Relaxed structures from a DFT study of a Si dangling bond (backed by one Ge, one O and one Si) near the interface of HfO2/SiO2 on Si0.75Ge0.25(001) strained to Si

They can include metastable forms and reference structures, such as a clean host or a free molecule. Learned potentials proposed many of the starting structures, and made any amorphous part.

A reaction's end (FGe22H4Hf33O130Si100, net moment 1 μB), relaxed in r2SCAN:
290
Lattice="10.8885 0 0 0 10.8885 0 1.0626 -0.3853 38.1647" pbc="T T T"
O 2.848 2.769 0.08
O 8.316 8.139 0.127
Si 4.053 3.866 0.22
Si 9.481 9.274 0.197
Si 1.599 1.751 0.327
Si 2.004 7.061 0.291
Si 4.077 9.392 0.274
Si 7.21 6.983 0.4
Si 7.509 1.806 0.484
Si 9.15 3.575 0.482
Ge 2.835 0.06 1.537
Si 0.25 8.143 1.494
Si 8.522 0.056 1.632
Si 5.684 2.78 1.604
Si 3.077 5.511 1.635
Ge 5.594 8.185 1.626
Ge 8.312 5.393 1.73
Ge 0.073 2.758 1.762
Si 4.302 1.38 2.932
Ge 1.565 4.215 2.991
Si 9.817 6.795 2.956
Si 1.526 9.525 2.963
Ge 7.026 9.618 2.964
Si 6.923 4.095 3.13
Si 4.342 6.81 3.105
Si 9.773 1.297 3.171
Ge 8.41 8.165 4.34
Si 5.621 0.047 4.368
Ge 2.94 2.741 4.351
Si 8.353 2.717 4.422
Si 0.212 5.511 4.428
Si 2.918 8.204 4.362
Si 0.266 -0.042 4.463
Si 5.658 5.477 4.508
Si 6.984 1.372 5.749
Si 1.577 6.856 5.749
Si 1.597 1.371 5.794
Si 4.267 4.11 5.779
Si 9.743 4.101 5.77
Si 7.049 6.835 5.815
Si 9.748 9.523 5.767
Si 4.292 9.553 5.759
Ge 8.365 0.008 7.131
Si 0.219 2.737 7.147
Ge 5.619 2.721 7.139
Si 2.973 0.047 7.157
Ge 2.92 5.489 7.158
Si 8.417 5.476 7.16
Ge 11.075 8.147 7.159
Si 5.664 8.201 7.154
Si 9.748 1.379 8.517
Si 1.553 4.108 8.535
Ge 7.008 4.126 8.533
Si 4.334 6.828 8.544
Ge 1.577 9.566 8.526
Si 4.3 1.374 8.581
Si 9.727 6.802 8.59
Si 7.012 9.541 8.551
Si 5.696 0.03 9.928
Si 11.047 0.001 9.892
Ge 8.36 2.703 9.944
Si 2.958 2.801 9.892
Si 11.101 5.445 9.932
Si 5.655 5.474 9.946
Ge 2.972 8.184 9.946
Si 8.361 8.187 9.93
Si 1.57 1.386 11.111
Si 9.715 4.119 11.284
Si 1.567 6.803 11.299
Si 7.009 6.839 11.306
Si 4.379 9.568 11.29
Si 9.688 9.553 11.328
Si 7.005 1.345 11.395
Si 4.326 4.121 11.351
Ge 2.983 0.132 12.511
Ge 11.047 2.622 12.513
Si 11.114 8.206 12.619
Si 2.977 5.534 12.684
Ge 8.354 5.47 12.707
Si 8.328 -0.033 12.798
Si 5.679 2.743 12.762
Ge 5.67 8.179 12.756
Ge 1.571 4.031 13.816
Si 1.652 9.612 13.838
Si 9.762 1.31 14.06
Si 4.303 1.353 14.088
Si 6.999 4.111 14.175
Si 4.211 6.903 14.192
Si 10.043 7.138 14.431
Ge 7.006 9.522 14.35
Si 2.636 2.508 15.229
Si 10.973 5.152 15.204
Si 0.541 0.169 15.287
Si 8.722 2.962 15.328
H 10.937 7.891 15.421
Si 3.228 8.77 15.35
Si 5.03 10.419 15.402
Si 5.81 5.743 15.452
O 1.569 1.369 15.712
Si 8.194 7.861 15.691
O 9.857 4.087 15.783
O 7.03 6.743 15.868
F 1.067 5.663 16.365
O 3.015 3.312 16.584
O 8.19 2.197 16.67
O 11.173 10.275 16.71
H 5.281 -0.052 16.811
O 2.449 8.667 16.82
O 5.101 5.386 16.876
O 8.766 8.078 17.221
Si 1.238 9.36 17.677
O 6.458 3.526 18.048
Si 2.569 3.356 18.139
Si 7.851 2.707 18.171
O 10.005 5.901 18.154
O 1.041 3.909 18.319
Si 5.297 4.628 18.283
Si 9.742 7.486 18.387
O 11.162 8.258 18.366
O 2.689 1.862 18.728
O 9.205 3.468 18.675
O 3.813 4.191 18.802
Si 10.483 4.492 18.831
O 1.927 10.238 18.852
O 7.447 1.48 19.12
O 5.935 5.554 19.452
Si 2.056 0.736 19.682
O 8.992 7.703 19.836
O 0.562 1.275 20.053
O 6.666 10.054 20.146
Si 7.528 0.532 20.414
O 10.688 4.773 20.399
O 9.124 0.248 20.605
O 2.92 0.554 21.033
Si 6.369 5.174 20.97
Si 10.387 1.025 21.217
O 7.812 4.519 21.252
Si 9.181 7.974 21.422
Hf 5.986 8.785 21.473
O 5.264 4.143 21.598
O 6.367 6.646 21.675
O 7.064 1.2 21.803
O 3.232 5.744 21.827
O 10.34 8.95 21.777
Hf 9.695 4.451 22.004
O 10.022 2.407 22.062
O 4.136 8.215 22.051
O 7.834 8.554 22.239
O 2.832 3.126 22.323
O 9.312 6.569 22.281
O 1.534 7.689 22.312
Si 3.868 4.35 22.352
O 11.047 0.274 22.497
Si 2.996 7.171 22.534
O 5.382 10.26 22.736
Hf 3.131 1.02 22.942
O 11.275 4.799 23.315
Hf 0.683 9.225 23.295
Hf 7.558 6.62 23.508
O 2.576 9.943 23.452
Hf 6.565 0.834 23.691
O 4.886 1.938 23.74
O 1.581 1.8 23.902
O 3.822 4.581 24.011
O 6.449 4.987 23.984
Hf 10.423 1.526 24.119
O 8.84 4.846 24.125
O 8.395 1.965 24.166
O 3.326 7.19 24.21
O 5.859 7.596 24.213
Hf 1.829 3.814 24.339
Hf 4.424 9.178 24.288
O 11.447 7.816 24.826
Hf 10.411 6.021 24.894
O 10.622 10.588 24.895
O 8.71 7.438 24.958
O 6.207 10.131 25.05
Hf 5.019 5.902 25.149
O 3.703 0.318 25.223
Hf 7.485 3.588 25.177
O 10.984 3.054 25.423
O 1.36 5.465 25.632
O 6.564 1.654 25.703
Hf 4.524 2.179 25.878
O 2.702 2.996 26.065
O 5.569 3.992 26.097
Hf 2.139 7.3 26.173
O 3.7 8.755 26.192
O 6.683 6.252 26.486
O 3.741 6.005 26.672
O 8.588 9.753 26.685
O 9.775 5.979 26.772
Hf 6.805 -0.262 26.915
Hf 8.281 7.569 26.949
O 1.441 0.758 27.012
O 1.265 9.103 27.031
Hf 10.507 10.403 26.951
O 7.98 3.738 27.069
Hf 3.006 10.456 27.066
O 9.91 1.435 27.195
Hf 0.925 2.697 27.319
O 4.676 0.876 27.514
O 6.478 8.799 27.716
Hf 6.494 4.897 28.055
O 1.928 6.886 28.234
O 9.957 7.928 28.184
O 7.251 1.115 28.349
O 10.375 3.895 28.362
Hf 8.862 2.477 28.537
O 2.225 3.775 28.482
O 4.888 3.654 28.622
Hf 3.364 5.455 28.656
O 8.008 6.153 28.712
Hf 9.941 5.836 28.91
O 5.209 6.373 29.009
O 2.756 9.701 29.028
O 10.605 10.317 29.035
Hf 0.819 8.494 29.138
Hf 5.583 1.862 29.362
O 0.911 1.849 29.509
Hf 5.752 8.311 29.548
O 7.284 3.45 29.564
O 5.395 10.466 29.819
O 3.715 1.488 30.057
O 11.053 6.919 30.275
O 9.263 1.862 30.433
Hf 2.344 2.951 30.36
O 2.89 5.095 30.543
O 7.37 8.189 30.525
Hf 10.886 0.472 30.744
Hf 3.592 10.343 30.679
O 9.523 4.647 30.894
O 4.389 8.45 31.048
O 0.906 9.343 31.047
O 5.838 2.484 31.396
Hf 7.915 3.224 31.552
O 1.934 0.837 31.761
O 1.041 3.668 31.812
Si 10.562 4.484 32.112
Si 7.697 8.387 32.094
O 3.488 3.361 32.23
O 7.06 4.911 32.227
Hf 11.15 7.849 32.298
O 9.867 0.075 32.436
O 2.378 7.193 32.419
O 9.157 7.826 32.363
O 7.447 9.935 32.468
Hf 2.498 5.165 32.617
Si 4.819 2.582 32.671
O 7.791 1.688 32.789
O 11.219 5.793 32.781
O 6.484 7.573 32.909
O 3.199 9.818 32.859
O 4.249 1.098 33.044
Si 8.393 0.228 33.079
Si 2.736 0.457 33.148
O 4.71 5.924 33.097
Hf 4.04 7.932 33.115
O 9.74 3.567 33.211
Si 6.36 5.92 33.242
O 5.431 3.303 34.001
O 11.188 8.705 34.088
O 1.913 0.764 34.467
O 2.423 5.171 34.58
O 8.249 0.044 34.703
O 7.173 5.822 34.655
Si 9.964 3.417 34.871
O 3.402 7.586 34.974
O 11.493 2.869 35.208
O 8.774 2.489 35.414
O 9.626 4.897 35.413
O 9.248 7.454 35.394
O 3.475 2.53 35.48
Si 5.103 2.783 35.528
Si 10.748 8.122 35.518
Si 1.943 1.949 35.583
Si 8.478 6.044 35.609
Si 2.425 6.424 35.598
Si 7.791 1.221 35.71
O 6.179 1.548 35.666
O 11.807 6.956 35.883
O 5.441 3.781 36.776
O 10.81 9.2 36.764
O 1.851 1.262 37.047
O 2.839 5.853 37.068
O 7.867 5.971 37.114
O 8.116 0.757 37.215
H 5.792 9.579 37.232
H 10.715 3.629 37.331
O 4.024 7.909 37.965

A reaction's end (FGe22H4Hf33O130Si100, net moment 1 μB), relaxed in HSE06:
290
Lattice="10.8885 0 0 0 10.8885 0 1.0626 -0.3853 38.1647" pbc="T T T"
O 2.837 2.753 0.106
Si 4.04 3.849 0.241
O 8.307 8.131 0.155
Si 9.472 9.262 0.217
Si 1.59 1.736 0.343
Si 1.993 7.058 0.301
Si 4.061 9.387 0.295
Si 7.199 6.979 0.415
Si 7.49 1.794 0.507
Si 9.124 3.559 0.51
Si 0.238 8.13 1.513
Ge 2.818 0.049 1.561
Si 8.506 0.042 1.646
Si 5.665 2.765 1.627
Si 3.06 5.5 1.643
Ge 5.577 8.174 1.643
Ge 8.29 5.383 1.75
Ge 0.055 2.744 1.775
Si 4.285 1.367 2.952
Ge 1.545 4.207 3.002
Si 9.8 6.782 2.97
Si 1.506 9.514 2.983
Ge 7.009 9.608 2.98
Si 6.901 4.083 3.148
Si 4.322 6.796 3.119
Si 9.754 1.282 3.184
Si 5.601 0.034 4.382
Ge 2.919 2.73 4.362
Si 8.333 2.705 4.431
Si 0.187 5.499 4.441
Si 2.9 8.192 4.375
Ge 8.391 8.151 4.353
Si 5.636 5.465 4.523
Si 0.244 10.834 4.479
Si 1.574 1.361 5.807
Si 6.962 1.361 5.757
Si 4.243 4.099 5.79
Si 9.719 4.087 5.781
Si 1.552 6.848 5.756
Si 7.029 6.823 5.828
Si 4.272 9.541 5.772
Si 9.727 9.512 5.78
Ge 8.34 -0.005 7.138
Ge 5.599 2.712 7.147
Si 2.952 0.036 7.166
Si 11.081 2.725 7.159
Ge 2.886 5.474 7.161
Si 8.395 5.463 7.172
Ge 11.056 8.141 7.174
Si 5.642 8.187 7.164
Si 9.721 1.363 8.524
Si 1.521 4.098 8.547
Ge 6.985 4.114 8.547
Si 4.299 6.812 8.538
Ge 1.556 9.564 8.545
Si 4.275 1.366 8.586
Si 9.71 6.787 8.598
Si 6.992 9.525 8.561
Si 5.673 0.021 9.925
Si 11.018 -0.001 9.909
Si 2.925 2.789 9.894
Si 5.607 5.463 9.939
Si 8.345 8.169 9.935
Ge 8.35 2.692 9.953
Si 11.078 5.439 9.952
Ge 2.947 8.163 9.953
Si 1.53 1.399 11.129
Si 4.274 4.115 11.349
Si 9.692 4.106 11.295
Si 1.544 6.796 11.329
Si 6.965 6.817 11.276
Si 9.681 9.526 11.34
Si 4.359 9.552 11.277
Si 6.983 1.332 11.388
Ge 2.931 0.091 12.485
Ge 11.056 2.668 12.567
Si 5.625 2.724 12.731
Si 2.957 5.536 12.716
Ge 8.306 5.461 12.691
Ge 5.679 8.188 12.735
Si 11.075 8.166 12.678
Si 8.322 -0.046 12.775
Ge 1.551 4.093 13.939
Si 1.623 9.586 13.864
Si 4.266 1.317 14.036
Si 9.749 1.291 14.038
Si 6.941 4.075 14.142
Si 9.723 6.835 14.073
Si 4.226 6.93 14.175
Ge 7.031 9.511 14.339
Si 2.64 2.475 15.222
Si 0.523 0.168 15.287
Si 8.646 2.902 15.286
Si 10.847 5.192 15.27
Si 3.259 8.802 15.333
Si 5.835 5.757 15.423
Si 5.056 10.427 15.362
Si 8.244 7.816 15.622
O 1.545 1.368 15.709
O 9.721 4.062 15.728
O 7.054 6.73 15.89
O 8.158 2.125 16.642
O 3.124 3.199 16.59
O 11.167 10.264 16.706
H 5.287 -0.021 16.768
H 3.509 5.836 16.827
F 2.584 6.025 16.798
O 2.516 8.785 16.817
O 5.082 5.424 16.869
O 8.903 8.042 17.113
Si 1.275 9.397 17.671
O 6.502 3.562 17.958
Si 7.869 2.702 18.123
Si 2.609 3.344 18.113
O 10.105 5.892 18.114
O 1.08 3.918 18.211
Si 5.335 4.622 18.267
Si 9.827 7.476 18.329
O 11.242 8.248 18.335
O 9.233 3.465 18.589
O 2.698 1.89 18.784
O 3.853 4.186 18.772
Si 10.527 4.463 18.772
O 1.917 10.275 18.867
O 7.43 1.542 19.135
O 5.971 5.534 19.439
Si 2.054 0.757 19.712
O 9.057 7.703 19.769
O 0.562 1.295 20.078
O 6.659 10.09 20.13
O 10.713 4.695 20.349
Si 7.52 0.565 20.407
O 9.116 0.28 20.584
Si 6.383 5.179 20.968
O 2.913 0.562 21.057
Si 10.374 1.039 21.224
O 7.824 4.533 21.258
Si 9.214 7.973 21.362
Hf 5.999 8.802 21.451
O 5.273 4.159 21.595
O 6.366 6.656 21.651
O 7.067 1.212 21.806
O 3.25 5.762 21.83
O 10.366 8.942 21.75
Hf 9.724 4.465 21.976
O 4.155 8.233 22.042
O 10.019 2.417 22.075
O 9.329 6.57 22.226
O 7.859 8.544 22.168
O 2.851 3.149 22.343
O 1.558 7.706 22.311
Si 3.885 4.372 22.36
O 11.007 0.273 22.505
Si 3.018 7.192 22.53
O 5.42 10.256 22.74
Hf 3.133 1.036 22.96
O 11.28 4.809 23.305
Hf 0.693 9.235 23.284
Hf 7.579 6.631 23.472
O 2.587 9.955 23.454
Hf 6.576 0.849 23.694
O 4.893 1.943 23.743
O 1.571 1.821 23.88
O 3.838 4.607 24.012
O 6.469 5.012 23.984
Hf 10.426 1.543 24.121
O 8.854 4.863 24.102
O 8.398 1.981 24.173
O 3.351 7.214 24.203
O 5.884 7.608 24.198
Hf 1.84 3.831 24.337
Hf 4.444 9.19 24.283
O 11.457 7.828 24.816
Hf 10.421 6.032 24.886
O 8.72 7.436 24.936
O 10.636 10.609 24.9
Hf 5.042 5.922 25.15
O 6.212 10.154 25.06
O 3.705 0.34 25.224
Hf 7.497 3.611 25.175
O 11 3.071 25.421
O 1.373 5.486 25.614
O 6.571 1.676 25.698
Hf 4.537 2.191 25.876
O 2.71 3.006 26.051
O 5.583 4.011 26.09
Hf 2.153 7.317 26.167
O 3.706 8.776 26.182
O 6.694 6.268 26.49
O 3.752 6.028 26.666
O 8.603 9.763 26.681
O 9.783 5.996 26.763
Hf 6.819 -0.248 26.921
Hf 8.297 7.577 26.939
O 1.453 0.771 27.017
O 1.278 9.118 27.031
Hf 10.522 10.423 26.95
O 7.983 3.752 27.071
Hf 3.015 10.469 27.068
O 9.925 1.453 27.201
Hf 0.933 2.708 27.32
O 4.689 0.889 27.508
O 6.501 8.817 27.724
Hf 6.507 4.914 28.057
O 1.938 6.897 28.224
O 9.973 7.931 28.178
O 7.259 1.134 28.347
O 10.383 3.911 28.361
Hf 8.87 2.494 28.54
O 2.239 3.78 28.478
O 4.907 3.67 28.621
Hf 3.373 5.465 28.649
O 8.022 6.171 28.704
Hf 9.954 5.855 28.904
O 5.213 6.389 29.006
O 2.769 9.713 29.031
O 10.619 10.324 29.03
Hf 0.829 8.506 29.135
Hf 5.593 1.876 29.365
O 0.918 1.864 29.518
O 7.295 3.461 29.57
Hf 5.765 8.327 29.553
O 5.402 10.478 29.811
O 3.728 1.503 30.058
O 11.061 6.932 30.27
O 9.265 1.866 30.428
Hf 2.353 2.965 30.361
O 2.892 5.099 30.533
O 7.375 8.208 30.536
Hf 10.89 0.48 30.742
Hf 3.606 10.36 30.682
O 9.54 4.641 30.916
O 0.902 9.351 31.043
O 4.409 8.476 31.056
O 5.852 2.488 31.406
Hf 7.927 3.233 31.56
O 1.943 0.84 31.76
O 1.063 3.68 31.823
Si 10.582 4.487 32.129
Si 7.713 8.401 32.101
O 3.509 3.381 32.22
O 7.071 4.915 32.246
Hf 11.16 7.858 32.303
O 9.879 0.088 32.435
O 2.397 7.207 32.42
O 9.171 7.839 32.357
O 7.466 9.944 32.482
Hf 2.516 5.181 32.616
Si 4.827 2.592 32.674
O 7.815 1.698 32.792
O 11.24 5.804 32.773
O 6.507 7.583 32.917
O 3.212 9.834 32.859
O 4.247 1.113 33.038
Si 8.411 0.239 33.086
Si 2.741 0.467 33.149
O 4.731 5.946 33.102
Hf 4.055 7.946 33.124
O 9.774 3.576 33.237
Si 6.379 5.934 33.252
O 5.423 3.302 34.014
O 11.183 8.703 34.098
O 1.916 0.774 34.464
O 2.441 5.192 34.576
O 8.264 0.055 34.708
O 7.185 5.835 34.665
Si 9.982 3.418 34.896
O 3.419 7.598 34.978
O 11.507 2.87 35.24
O 8.795 2.484 35.425
O 9.626 4.892 35.438
O 9.262 7.446 35.411
O 3.483 2.514 35.496
Si 5.107 2.773 35.54
Si 10.755 8.121 35.53
Si 1.952 1.94 35.599
Si 8.484 6.045 35.627
Si 2.443 6.438 35.6
Si 7.805 1.225 35.719
O 6.194 1.55 35.661
O 11.826 6.967 35.883
O 5.436 3.755 36.8
O 10.808 9.186 36.786
O 1.861 1.24 37.054
O 2.843 5.863 37.07
O 7.864 5.976 37.124
O 8.11 0.766 37.226
H 5.776 9.578 37.255
H 10.675 3.605 37.353
O 4.006 7.911 37.988

A reaction's end (FGe22H4Hf33O130Si100, net moment 1 μB), relaxed in HSE06:
290
Lattice="10.8885 0 0 0 10.8885 0 1.0626 -0.3853 38.1647" pbc="T T T"
O 2.835 2.763 0.103
Si 4.039 3.857 0.233
O 8.304 8.138 0.151
Si 9.47 9.268 0.21
Si 1.59 1.744 0.337
Si 1.991 7.065 0.296
Si 4.057 9.393 0.283
Si 7.197 6.985 0.408
Si 7.489 1.8 0.501
Si 9.124 3.564 0.5
Si 0.236 8.137 1.503
Si 8.505 0.049 1.637
Ge 2.818 0.056 1.551
Si 5.665 2.773 1.618
Si 3.061 5.509 1.635
Ge 5.574 8.181 1.631
Ge 8.29 5.388 1.739
Ge 0.053 2.75 1.767
Si 4.284 1.375 2.941
Ge 1.545 4.215 2.988
Si 9.799 6.79 2.958
Si 1.506 9.521 2.972
Ge 7.006 9.616 2.965
Si 6.901 4.091 3.137
Si 4.323 6.803 3.109
Si 9.753 1.289 3.176
Ge 2.916 2.739 4.347
Ge 8.389 8.159 4.337
Si 5.6 0.042 4.368
Si 8.332 2.713 4.42
Si 0.188 5.507 4.425
Si 2.899 8.199 4.361
Si 5.636 5.471 4.511
Si 0.244 10.841 4.467
Si 6.96 1.368 5.742
Si 1.551 6.855 5.74
Si 1.573 1.37 5.791
Si 4.242 4.104 5.775
Si 9.722 4.096 5.764
Si 7.027 6.831 5.812
Si 4.271 9.549 5.755
Si 9.723 9.518 5.765
Si 2.951 0.045 7.146
Ge 8.338 0.004 7.123
Ge 5.593 2.713 7.133
Si 11.081 2.734 7.142
Ge 2.888 5.483 7.143
Si 5.643 8.197 7.147
Si 8.397 5.472 7.15
Ge 11.052 8.145 7.154
Si 9.72 1.373 8.506
Si 1.526 4.105 8.527
Ge 6.986 4.12 8.515
Si 4.299 6.825 8.518
Si 6.988 9.536 8.547
Ge 1.551 9.572 8.517
Si 4.273 1.364 8.575
Si 9.704 6.796 8.581
Si 5.668 0.018 9.924
Si 11.017 0.005 9.883
Ge 8.337 2.696 9.929
Si 2.927 2.793 9.877
Si 11.077 5.443 9.923
Si 5.616 5.473 9.903
Ge 2.943 8.18 9.926
Si 8.345 8.188 9.92
Si 1.53 1.395 11.104
Si 4.301 4.119 11.309
Si 9.688 4.108 11.258
Si 1.54 6.811 11.287
Si 6.952 6.835 11.252
Si 9.68 9.549 11.326
Si 4.34 9.554 11.284
Si 6.976 1.337 11.379
Ge 2.935 0.119 12.492
Ge 11.022 2.638 12.523
Si 2.971 5.542 12.63
Ge 8.311 5.484 12.639
Si 11.088 8.193 12.647
Si 5.64 2.742 12.727
Ge 5.659 8.179 12.741
Si 8.306 -0.038 12.774
Ge 1.564 4.064 13.813
Si 1.627 9.605 13.86
Si 9.699 6.88 14.016
Si 9.733 1.306 14.053
Si 4.267 1.354 14.05
Si 6.98 4.111 14.104
Ge 7.006 9.515 14.351
Si 3.99 6.732 14.451
Si 10.878 5.213 15.098
Si 2.616 2.515 15.213
Si 0.52 0.18 15.284
Si 8.688 2.983 15.284
Si 5.867 5.732 15.445
H 3.088 6.019 15.447
Si 3.252 8.832 15.35
Si 5.044 10.456 15.378
Si 8.253 7.838 15.624
O 1.535 1.391 15.695
O 9.81 4.123 15.716
O 7.077 6.745 15.846
F 0.806 5.939 16.265
O 8.136 2.255 16.634
O 3.032 3.299 16.567
O 11.166 10.27 16.698
H 5.298 0.005 16.78
O 2.481 8.74 16.822
O 5.247 5.314 16.887
O 8.898 8.057 17.118
Si 1.255 9.392 17.675
Si 2.58 3.387 18.115
Si 7.88 2.684 18.172
O 6.46 3.453 18.2
O 1.064 3.98 18.25
O 9.999 5.908 18.223
Si 5.337 4.604 18.315
Si 9.788 7.501 18.37
O 11.213 8.261 18.359
O 9.239 3.455 18.635
O 2.664 1.909 18.739
O 3.823 4.216 18.776
Si 10.502 4.486 18.826
O 1.919 10.284 18.848
O 7.568 1.4 19.074
O 5.947 5.558 19.473
Si 2.045 0.774 19.685
O 9.022 7.778 19.802
O 11.435 1.289 20.062
O 6.681 10.045 20.139
Si 7.553 0.512 20.409
O 10.719 4.692 20.401
O 9.136 0.219 20.675
O 2.915 0.589 21.026
Si 6.382 5.17 20.985
Si 10.398 1.022 21.243
O 7.82 4.511 21.267
Si 9.195 7.984 21.402
Hf 5.999 8.775 21.462
O 5.27 4.149 21.612
O 6.377 6.642 21.683
O 7.052 1.21 21.77
O 3.245 5.755 21.844
O 10.351 8.937 21.816
Hf 9.709 4.451 22.008
O 10.033 2.399 22.091
O 4.155 8.22 22.054
O 9.309 6.562 22.232
O 7.847 8.546 22.221
O 2.838 3.148 22.344
O 1.559 7.703 22.325
Si 3.879 4.364 22.368
O 11.083 0.278 22.51
Si 3.017 7.184 22.546
O 5.425 10.243 22.736
Hf 3.12 1.034 22.938
O 11.276 4.806 23.328
Hf 0.706 9.231 23.31
Hf 7.578 6.627 23.502
O 2.606 9.955 23.451
Hf 6.575 0.846 23.669
O 4.881 1.923 23.729
O 1.586 1.821 23.908
O 3.838 4.592 24.023
O 6.468 5 23.998
Hf 10.438 1.538 24.129
O 8.853 4.861 24.122
O 8.403 1.973 24.166
O 3.35 7.204 24.218
O 5.881 7.6 24.222
Hf 4.449 9.19 24.293
Hf 1.841 3.829 24.352
O 11.466 7.821 24.838
Hf 10.425 6.028 24.906
O 10.64 10.602 24.904
O 8.731 7.434 24.956
O 6.221 10.156 25.051
O 3.71 0.327 25.241
Hf 7.495 3.598 25.185
Hf 5.041 5.911 25.161
O 10.998 3.063 25.433
O 1.375 5.479 25.635
O 6.567 1.674 25.682
Hf 4.532 2.181 25.867
O 2.711 3.003 26.067
O 5.583 4.001 26.105
Hf 2.16 7.311 26.183
O 3.71 8.771 26.194
O 6.698 6.261 26.499
O 3.756 6.02 26.68
O 8.608 9.758 26.687
O 9.784 5.988 26.78
Hf 6.827 -0.25 26.911
O 1.455 0.765 27.025
Hf 8.3 7.573 26.953
O 1.282 9.114 27.043
Hf 10.527 10.418 26.958
O 7.984 3.745 27.079
Hf 3.02 10.466 27.079
O 9.926 1.446 27.206
Hf 0.936 2.703 27.33
O 4.691 0.898 27.514
O 6.501 8.821 27.724
Hf 6.509 4.91 28.065
O 1.946 6.896 28.239
O 9.975 7.926 28.189
O 7.258 1.132 28.342
O 10.383 3.903 28.37
Hf 8.871 2.487 28.544
O 2.237 3.779 28.49
O 4.905 3.679 28.642
Hf 3.38 5.459 28.662
O 8.023 6.166 28.716
Hf 9.954 5.847 28.915
O 5.217 6.392 29.014
O 2.771 9.71 29.043
O 10.62 10.319 29.036
Hf 0.832 8.5 29.144
Hf 5.592 1.873 29.363
O 0.918 1.858 29.524
O 7.295 3.453 29.573
Hf 5.766 8.33 29.553
O 5.404 10.48 29.815
O 3.728 1.5 30.062
O 11.065 6.925 30.279
O 9.263 1.859 30.434
Hf 2.353 2.96 30.368
O 2.893 5.095 30.545
O 7.379 8.211 30.535
Hf 10.89 0.474 30.748
Hf 3.61 10.36 30.689
O 9.539 4.637 30.919
O 4.413 8.475 31.061
O 0.897 9.347 31.05
O 5.851 2.483 31.408
Hf 7.925 3.226 31.562
O 1.944 0.834 31.764
O 1.06 3.674 31.828
Si 10.58 4.482 32.132
Si 7.712 8.397 32.101
O 3.506 3.373 32.227
O 7.07 4.91 32.244
Hf 11.158 7.851 32.304
O 9.877 0.086 32.442
O 2.396 7.201 32.423
O 9.169 7.833 32.36
O 7.465 9.939 32.486
Hf 2.513 5.175 32.62
Si 4.827 2.585 32.674
O 7.811 1.693 32.798
O 11.238 5.797 32.78
O 6.506 7.577 32.913
O 3.212 9.828 32.865
O 4.249 1.106 33.041
Si 8.409 0.235 33.089
O 4.73 5.941 33.104
Hf 4.055 7.941 33.123
Si 2.741 0.461 33.153
O 9.769 3.571 33.238
Si 6.378 5.929 33.249
O 5.425 3.298 34.012
O 11.184 8.702 34.097
O 1.916 0.771 34.466
O 2.439 5.188 34.581
O 8.261 0.05 34.712
O 7.186 5.832 34.662
Si 9.979 3.415 34.896
O 3.42 7.596 34.98
O 11.505 2.869 35.238
O 8.792 2.482 35.428
O 9.624 4.89 35.438
O 9.263 7.445 35.409
O 3.482 2.515 35.495
Si 5.105 2.773 35.537
Si 10.756 8.121 35.528
Si 1.95 1.941 35.596
Si 8.484 6.044 35.623
Si 2.442 6.437 35.6
Si 7.801 1.223 35.718
O 6.191 1.549 35.664
O 11.827 6.968 35.886
O 5.436 3.76 36.793
O 10.807 9.19 36.78
O 1.859 1.244 37.053
O 2.843 5.862 37.07
O 7.862 5.978 37.119
O 8.106 0.764 37.226
H 5.772 9.582 37.242
H 10.679 3.611 37.345
O 3.999 7.92 37.979
